Relaxed structures: P-3m1 CaMg2Bi2(0001) on Pm-3m BaSnO3(100)

5 cells of CaMg2Bi2(0001) on 6 of BaSnO3(100), with [1-100] along [010]; the film is strained by +4.5% and +0.6% in the plane and −1.6% along its normal. The learned potential PET-MAD placed the film on the substrate, for up to three pairs of terminations. DFT then relaxed up to 6 Å on each side of the interface, with the rest of the substrate held and the rest of the film rigid, and the same atoms of each slab alone.

The interface (30 Ba, 30 Bi, 15 Ca, 30 Mg, 90 O and 30 Sn atoms), relaxed in r2SCAN+rVV10:
225
Lattice="-8.2465 0 0 -4.1233 -12.3698 0 0 0 53.76" pbc="T T F"
O -10.311 -10.31 6.503
O -6.188 -10.31 6.503
O -6.188 -6.186 6.503
O -2.065 -6.186 6.503
O -6.188 -2.063 6.503
O -2.065 -2.063 6.503
Ba -8.245 -8.248 6.627
Ba -4.122 -8.248 6.627
Ba -8.245 -4.125 6.627
Ba -4.122 -4.125 6.627
Ba -8.245 -0.001 6.627
Ba -4.122 -0.001 6.627
Sn -10.309 -10.31 8.542
Sn -6.186 -10.31 8.542
Sn -6.186 -6.187 8.542
Sn -2.063 -6.187 8.542
Sn -6.186 -2.064 8.542
Sn -2.063 -2.064 8.542
O -8.246 -10.31 8.563
O -4.123 -10.31 8.563
O -10.308 -8.248 8.563
O -6.184 -8.248 8.563
O -8.246 -6.187 8.563
O -4.123 -6.187 8.563
O -6.184 -4.125 8.563
O -2.061 -4.125 8.563
O -8.246 -2.063 8.563
O -4.123 -2.063 8.563
O -6.184 -0.002 8.563
O -2.061 -0.002 8.563
O -10.309 -10.308 10.613
O -6.186 -10.308 10.613
Ba -8.249 -8.249 10.641
Ba -4.126 -8.249 10.641
O -6.186 -6.185 10.613
O -2.063 -6.185 10.613
Ba -8.249 -4.126 10.641
Ba -4.126 -4.126 10.641
O -6.186 -2.061 10.613
O -2.063 -2.061 10.613
Ba -4.126 -0.003 10.641
Ba -0.003 -0.003 10.641
Sn -10.308 -10.308 12.676
O -8.246 -10.308 12.676
Sn -6.185 -10.308 12.676
O -4.123 -10.308 12.676
O -10.308 -8.246 12.676
O -6.185 -8.246 12.676
O -8.246 -6.185 12.676
Sn -6.185 -6.185 12.676
O -4.123 -6.185 12.676
Sn -2.062 -6.185 12.676
O -6.185 -4.123 12.676
O -2.062 -4.123 12.676
O -8.246 -2.062 12.676
Sn -6.185 -2.062 12.676
O -4.123 -2.062 12.676
Sn -2.062 -2.062 12.676
O -6.185 0 12.676
O -2.062 0 12.676
O -10.308 -10.308 14.738
O -6.185 -10.308 14.738
Ba -8.246 -8.246 14.738
Ba -4.123 -8.246 14.738
O -6.185 -6.185 14.738
O -2.062 -6.185 14.738
Ba -8.246 -4.123 14.738
Ba -4.123 -4.123 14.738
O -6.185 -2.062 14.738
O -2.062 -2.062 14.738
Ba -4.123 0 14.738
Ba 0 0 14.738
Sn -10.308 -10.308 16.799
O -8.246 -10.308 16.799
Sn -6.185 -10.308 16.799
O -4.123 -10.308 16.799
O -10.308 -8.246 16.799
O -6.185 -8.246 16.799
O -8.246 -6.185 16.799
Sn -6.185 -6.185 16.799
O -4.123 -6.185 16.799
Sn -2.062 -6.185 16.799
O -6.185 -4.123 16.799
O -2.062 -4.123 16.799
O -8.246 -2.062 16.799
Sn -6.185 -2.062 16.799
O -4.123 -2.062 16.799
Sn -2.062 -2.062 16.799
O -6.185 0 16.799
O -2.062 0 16.799
O -10.308 -10.308 18.861
O -6.185 -10.308 18.861
Ba -8.246 -8.246 18.861
Ba -4.123 -8.246 18.861
O -6.185 -6.185 18.861
O -2.062 -6.185 18.861
Ba -8.246 -4.123 18.861
Ba -4.123 -4.123 18.861
O -6.185 -2.062 18.861
O -2.062 -2.062 18.861
Ba -4.123 0 18.861
Ba 0 0 18.861
Sn -10.288 -10.293 20.943
O -8.25 -10.332 20.942
Sn -6.193 -10.307 20.901
O -4.107 -10.314 20.943
O -6.203 -8.254 20.91
O -10.279 -8.246 20.929
O -8.252 -6.174 20.92
Sn -6.19 -6.195 20.936
O -4.129 -6.195 20.92
Sn -2.067 -6.175 20.936
O -6.156 -4.124 20.929
O -2.08 -4.115 20.91
O -8.231 -2.055 20.943
Sn -6.165 -2.076 20.943
Sn -2.07 -2.062 20.902
O -4.127 -2.037 20.942
O -2.058 0 20.882
O -6.158 0 20.952
Ba -8.181 0 22.838
O -6.223 -10.351 22.932
Ba -4.1 -8.187 22.877
Ba -8.224 -4.182 22.878
O -2.1 -2.018 22.933
O -6.217 -6.186 23.007
O -2.094 -6.183 23.007
Ba -4.158 0 22.964
O -10.259 -10.308 23.084
Ba -8.278 -8.172 23.062
Ba -4.155 -4.196 23.062
O -6.136 -2.061 23.083
O -5.884 -12.368 24.815
Sn -6.164 -10.354 24.94
O -5.9 -8.341 24.877
O -1.777 -4.027 24.878
Sn -2.041 -2.014 24.942
O -4.186 -6.272 25.031
O -8.309 -6.097 25.031
O -10.622 -8.213 25.068
O -6.499 -4.156 25.068
O -6.462 0.001 25.077
Sn -10.274 -10.287 25.216
Sn -6.244 -6.243 25.207
Sn -2.121 -6.125 25.208
Sn -6.152 -2.082 25.216
O -8.162 -10.174 25.288
O -4.04 -2.196 25.287
O -4.176 -10.351 25.384
O -8.298 -2.017 25.383
Mg -4.166 -8.267 26.113
Mg -8.29 -4.101 26.114
Mg -8.232 0.001 26.169
Mg -7.907 -9.819 27.307
Mg -3.785 -2.552 27.306
Bi -6.363 -7.36 27.993
Bi -2.242 -5.012 27.994
Bi -2.288 -0.003 28.024
Bi -10.558 -9.962 28.159
Bi -6.435 -2.406 28.158
Ca -5.03 -9.911 29.72
Ca -9.16 -7.363 29.707
Ca -5.038 -5.008 29.705
Ca -0.906 -2.463 29.721
Ca -5.044 -0.001 29.79
Bi -7.774 -9.88 31.545
Bi -3.65 -2.493 31.545
Bi -3.653 -7.439 31.561
Bi -7.776 -4.934 31.562
Bi -7.782 -0.002 31.581
Mg -10.555 -9.898 32.516
Mg -6.432 -7.424 32.516
Mg -2.309 -4.95 32.516
Mg -6.432 -2.476 32.516
Mg -2.309 -0.002 32.516
Mg -7.76 -9.899 34.51
Mg -3.636 -7.425 34.51
Mg -7.76 -4.951 34.51
Mg -3.636 -2.477 34.51
Mg -7.76 -0.003 34.51
Bi -10.536 -9.898 35.464
Bi -6.413 -7.424 35.464
Bi -2.289 -4.95 35.464
Bi -6.413 -2.476 35.464
Bi -2.289 -0.002 35.464
Ca -5.035 -9.899 37.281
Ca -9.158 -7.425 37.281
Ca -5.035 -4.951 37.281
Ca -0.912 -2.477 37.281
Ca -5.035 -0.003 37.281
Bi -7.78 -9.899 39.095
Bi -3.657 -7.425 39.095
Bi -7.78 -4.951 39.095
Bi -3.657 -2.477 39.095
Bi -7.78 -0.003 39.095
Mg -10.555 -9.898 40.047
Mg -6.432 -7.424 40.047
Mg -2.309 -4.95 40.047
Mg -6.432 -2.476 40.047
Mg -2.309 -0.002 40.047
Mg -7.76 -9.899 42.042
Mg -3.636 -7.425 42.042
Mg -7.76 -4.951 42.042
Mg -3.636 -2.477 42.042
Mg -7.76 -0.003 42.042
Bi -10.536 -9.898 42.995
Bi -6.413 -7.424 42.995
Bi -2.289 -4.95 42.995
Bi -6.413 -2.476 42.995
Bi -2.289 -0.002 42.995
Ca -5.04 -9.902 44.816
Ca -9.163 -7.428 44.816
Ca -5.04 -4.955 44.816
Ca -0.916 -2.481 44.816
Ca -5.04 -0.007 44.816
Bi -7.761 -9.901 46.752
Bi -3.638 -7.427 46.752
Bi -7.761 -4.953 46.752
Bi -3.638 -2.479 46.752
Bi -7.761 -0.005 46.752
Mg -10.543 -9.899 47.27
Mg -6.42 -7.425 47.27
Mg -2.297 -4.951 47.27
Mg -6.42 -2.477 47.27
Mg -2.297 -0.003 47.27

The strained slab of P-3m1 CaMg2Bi2(0001) alone (30 Bi, 15 Ca and 30 Mg atoms), relaxed in r2SCAN+rVV10:
75
Lattice="-8.2465 0 0 -4.1233 -12.3698 0 0 0 33.6" pbc="T T F"
Mg -7.75 -9.897 6.767
Mg -3.627 -7.423 6.767
Mg -7.75 -4.949 6.767
Mg -3.626 -2.475 6.767
Mg -7.75 -0.001 6.767
Bi -10.531 -9.897 7.319
Bi -6.409 -7.422 7.318
Bi -2.285 -4.948 7.319
Bi -6.408 -2.474 7.319
Bi -2.285 -0.001 7.319
Ca -4.999 -9.899 9.28
Ca -9.123 -7.425 9.28
Ca -4.999 -4.951 9.28
Ca -0.875 -2.477 9.281
Ca -4.998 -0.003 9.281
Bi -7.751 -9.898 11.074
Bi -3.628 -7.425 11.074
Bi -7.751 -4.951 11.074
Bi -3.628 -2.477 11.074
Bi -7.751 -0.003 11.074
Mg -10.53 -9.898 12.038
Mg -6.407 -7.424 12.038
Mg -2.284 -4.95 12.038
Mg -6.407 -2.477 12.038
Mg -2.284 -0.003 12.038
Mg -7.735 -9.899 14.032
Mg -3.611 -7.425 14.032
Mg -7.735 -4.952 14.032
Mg -3.611 -2.478 14.032
Mg -7.735 -0.004 14.032
Bi -10.511 -9.898 14.986
Bi -6.388 -7.425 14.986
Bi -2.264 -4.95 14.986
Bi -6.388 -2.477 14.986
Bi -2.264 -0.003 14.986
Ca -5.01 -9.899 16.803
Ca -9.133 -7.426 16.803
Ca -5.01 -4.952 16.803
Ca -0.887 -2.478 16.803
Ca -5.01 -0.004 16.803
Bi -7.755 -9.899 18.617
Bi -3.632 -7.425 18.617
Bi -7.755 -4.952 18.617
Bi -3.632 -2.478 18.617
Bi -7.755 -0.004 18.617
Mg -10.53 -9.898 19.569
Mg -6.407 -7.424 19.569
Mg -2.284 -4.95 19.569
Mg -6.407 -2.477 19.569
Mg -2.284 -0.003 19.569
Mg -7.735 -9.899 21.564
Mg -3.611 -7.425 21.564
Mg -7.735 -4.952 21.564
Mg -3.611 -2.478 21.564
Mg -7.735 -0.004 21.564
Bi -10.511 -9.898 22.517
Bi -6.388 -7.425 22.517
Bi -2.264 -4.95 22.517
Bi -6.388 -2.477 22.517
Bi -2.264 -0.003 22.517
Ca -5.015 -9.903 24.338
Ca -9.138 -7.429 24.338
Ca -5.015 -4.955 24.338
Ca -0.891 -2.481 24.338
Ca -5.015 -0.007 24.338
Bi -7.736 -9.901 26.274
Bi -3.613 -7.427 26.274
Bi -7.736 -4.954 26.274
Bi -3.613 -2.479 26.274
Bi -7.736 -0.006 26.274
Mg -10.518 -9.9 26.792
Mg -6.395 -7.426 26.792
Mg -2.272 -4.952 26.792
Mg -6.395 -2.478 26.792
Mg -2.272 -0.004 26.792

The interface (30 Ba, 30 Bi, 15 Ca, 30 Mg, 90 O and 30 Sn atoms), relaxed in r2SCAN+rVV10:
225
Lattice="-8.2465 0 0 -4.1233 -12.3698 0 0 0 56" pbc="T T F"
Sn -10.31 -10.309 7.447
O -8.248 -10.311 7.429
Sn -6.187 -10.309 7.447
O -4.124 -10.311 7.429
O -10.306 -8.248 7.429
O -6.182 -8.248 7.429
O -8.248 -6.188 7.429
Sn -6.187 -6.186 7.447
O -4.124 -6.188 7.429
Sn -2.063 -6.186 7.447
O -6.182 -4.125 7.429
O -2.059 -4.125 7.429
O -8.248 -2.064 7.429
Sn -6.187 -2.063 7.447
O -4.124 -2.064 7.429
Sn -2.063 -2.063 7.447
O -6.182 -0.002 7.429
O -2.059 -0.002 7.429
Ba -8.248 -8.25 9.42
Ba -4.125 -8.25 9.42
Ba -8.248 -4.127 9.42
Ba -4.125 -4.127 9.42
Ba -4.125 -0.003 9.42
Ba -0.002 -0.003 9.42
O -10.308 -10.309 9.473
O -6.185 -10.309 9.473
O -6.185 -6.186 9.473
O -2.062 -6.186 9.473
O -6.185 -2.063 9.473
O -2.062 -2.063 9.473
Sn -10.307 -10.31 11.535
O -8.246 -10.309 11.529
Sn -6.184 -10.31 11.535
O -4.122 -10.309 11.529
O -10.306 -8.248 11.53
O -6.183 -8.248 11.53
Sn -10.307 -6.187 11.535
O -8.246 -6.185 11.529
Sn -6.184 -6.187 11.535
O -4.122 -6.185 11.529
O -6.183 -4.125 11.53
O -2.059 -4.125 11.53
O -8.246 -2.062 11.529
Sn -6.184 -2.063 11.535
O -4.122 -2.062 11.529
Sn -2.061 -2.063 11.535
O -6.183 -0.002 11.53
O -2.059 -0.002 11.53
O -10.308 -10.308 13.59
O -6.185 -10.308 13.59
Ba -8.246 -8.246 13.59
Ba -4.123 -8.246 13.59
O -6.185 -6.185 13.59
O -2.062 -6.185 13.59
Ba -8.246 -4.123 13.59
Ba -4.123 -4.123 13.59
O -6.185 -2.062 13.59
O -2.062 -2.062 13.59
Ba -4.123 0 13.59
Ba 0 0 13.59
Sn -10.308 -10.308 15.652
O -8.246 -10.308 15.652
Sn -6.185 -10.308 15.652
O -4.123 -10.308 15.652
O -10.308 -8.246 15.652
O -6.185 -8.246 15.652
O -8.246 -6.185 15.652
Sn -6.185 -6.185 15.652
O -4.123 -6.185 15.652
Sn -2.062 -6.185 15.652
O -6.185 -4.123 15.652
O -2.062 -4.123 15.652
O -8.246 -2.062 15.652
Sn -6.185 -2.062 15.652
O -4.123 -2.062 15.652
Sn -2.062 -2.062 15.652
O -6.185 0 15.652
O -2.062 0 15.652
O -10.308 -10.308 17.713
O -6.185 -10.308 17.713
Ba -8.246 -8.246 17.713
Ba -4.123 -8.246 17.713
O -6.185 -6.185 17.713
O -2.062 -6.185 17.713
Ba -8.246 -4.123 17.713
Ba -4.123 -4.123 17.713
O -6.185 -2.062 17.713
O -2.062 -2.062 17.713
Ba -4.123 0 17.713
Ba 0 0 17.713
Sn -10.308 -10.308 19.775
O -8.246 -10.308 19.775
Sn -6.185 -10.308 19.775
O -4.123 -10.308 19.775
O -10.308 -8.246 19.775
O -6.185 -8.246 19.775
O -8.246 -6.185 19.775
Sn -6.185 -6.185 19.775
O -4.123 -6.185 19.775
Sn -2.062 -6.185 19.775
O -6.185 -4.123 19.775
O -2.062 -4.123 19.775
O -8.246 -2.062 19.775
Sn -6.185 -2.062 19.775
O -4.123 -2.062 19.775
Sn -2.062 -2.062 19.775
O -6.185 0 19.775
O -2.062 0 19.775
O -10.335 -10.307 21.847
O -6.147 -10.309 21.828
Ba -8.253 -8.243 21.788
Ba -4.11 -8.24 21.807
O -6.174 -6.164 21.838
Ba -8.247 -4.123 21.795
Ba -4.124 -4.12 21.791
O -2.043 -2.078 21.839
Ba -8.234 -0.004 21.811
Ba -4.13 -0.002 21.788
O -2.072 -6.196 21.86
O -6.209 -2.048 21.862
O -8.261 -10.306 23.788
O -6.153 -8.232 23.84
O -2.028 -0.012 23.847
Sn -10.302 -10.306 23.921
Sn -6.163 -10.308 23.851
Sn -10.304 -6.19 23.936
O -8.248 -6.196 23.886
Sn -6.186 -6.2 23.895
O -4.121 -6.184 23.945
O -6.189 -4.133 23.902
O -2.053 -4.11 23.897
Sn -6.188 -2.047 23.939
O -4.13 -2.049 23.861
Sn -2.066 -2.044 23.897
O -10.332 -12.368 23.98
O -4.085 -10.304 23.953
O -10.323 -8.24 23.976
O -8.248 -2.058 23.975
Ba -4.133 -4.162 25.722
Ba -8.195 -12.28 25.751
O -6.213 -10.307 25.836
Ba -8.182 -8.328 25.76
Ba -8.244 -4.076 25.756
Ba -4.19 -12.254 25.998
Ba -4.165 -8.348 25.952
O -6.241 -6.241 25.997
O -10.268 -6.074 26.028
O -6.126 -2.156 26.03
O -2.16 -2.014 25.993
O -10.194 -10.296 26.051
Mg -6.402 -6.277 27.945
Mg -2.393 -2.02 27.933
Mg -10.167 -5.887 28.007
Mg -6.013 -2.3 28.015
Mg -10.044 -10.274 28.094
Bi -4.396 -10.191 29.144
Bi -8.491 -7.831 29.231
Bi -4.354 -4.866 29.204
Bi -8.486 -3.176 29.226
Bi -4.363 -0.289 29.223
Ca -7.034 -10.232 30.928
Ca -7.243 -0.268 30.914
Ca -3.099 -7.804 30.951
Ca -7.159 -5.317 31.197
Ca -3.021 -2.74 31.226
Bi -9.889 -10.219 32.843
Bi -5.776 -7.751 32.876
Bi -9.924 -5.279 32.881
Bi -5.802 -2.784 32.879
Bi -1.649 -0.309 32.882
Mg -4.441 -10.216 33.829
Mg -8.564 -7.742 33.829
Mg -4.441 -5.268 33.829
Mg -8.564 -2.794 33.829
Mg -4.441 -0.32 33.829
Mg -9.892 -10.217 35.823
Mg -5.769 -7.743 35.823
Mg -9.892 -5.269 35.823
Mg -5.769 -2.795 35.823
Mg -1.645 -0.321 35.823
Bi -4.422 -10.216 36.776
Bi -8.545 -7.742 36.776
Bi -4.422 -5.268 36.776
Bi -8.545 -2.794 36.776
Bi -4.422 -0.32 36.776
Ca -7.167 -10.217 38.594
Ca -3.044 -7.743 38.594
Ca -7.167 -5.269 38.594
Ca -3.044 -2.795 38.594
Ca -7.167 -0.321 38.594
Bi -9.912 -10.216 40.408
Bi -5.789 -7.743 40.408
Bi -9.912 -5.269 40.408
Bi -5.789 -2.795 40.408
Bi -1.666 -0.321 40.408
Mg -4.441 -10.216 41.36
Mg -8.564 -7.742 41.36
Mg -4.441 -5.268 41.36
Mg -8.564 -2.794 41.36
Mg -4.441 -0.32 41.36
Mg -9.892 -10.217 43.354
Mg -5.769 -7.743 43.354
Mg -9.892 -5.269 43.354
Mg -5.769 -2.795 43.354
Mg -1.645 -0.321 43.354
Bi -4.422 -10.216 44.308
Bi -8.545 -7.742 44.308
Bi -4.422 -5.268 44.308
Bi -8.545 -2.794 44.308
Bi -4.422 -0.32 44.308
Ca -7.172 -10.22 46.129
Ca -3.049 -7.747 46.129
Ca -7.172 -5.272 46.129
Ca -3.049 -2.799 46.129
Ca -7.172 -0.325 46.129
Bi -9.893 -10.219 48.065
Bi -5.77 -7.745 48.065
Bi -9.893 -5.271 48.065
Bi -5.77 -2.797 48.065
Bi -1.647 -0.323 48.065
Mg -4.429 -10.217 48.583
Mg -8.552 -7.743 48.583
Mg -4.429 -5.269 48.583
Mg -8.552 -2.795 48.583
Mg -4.429 -0.321 48.583
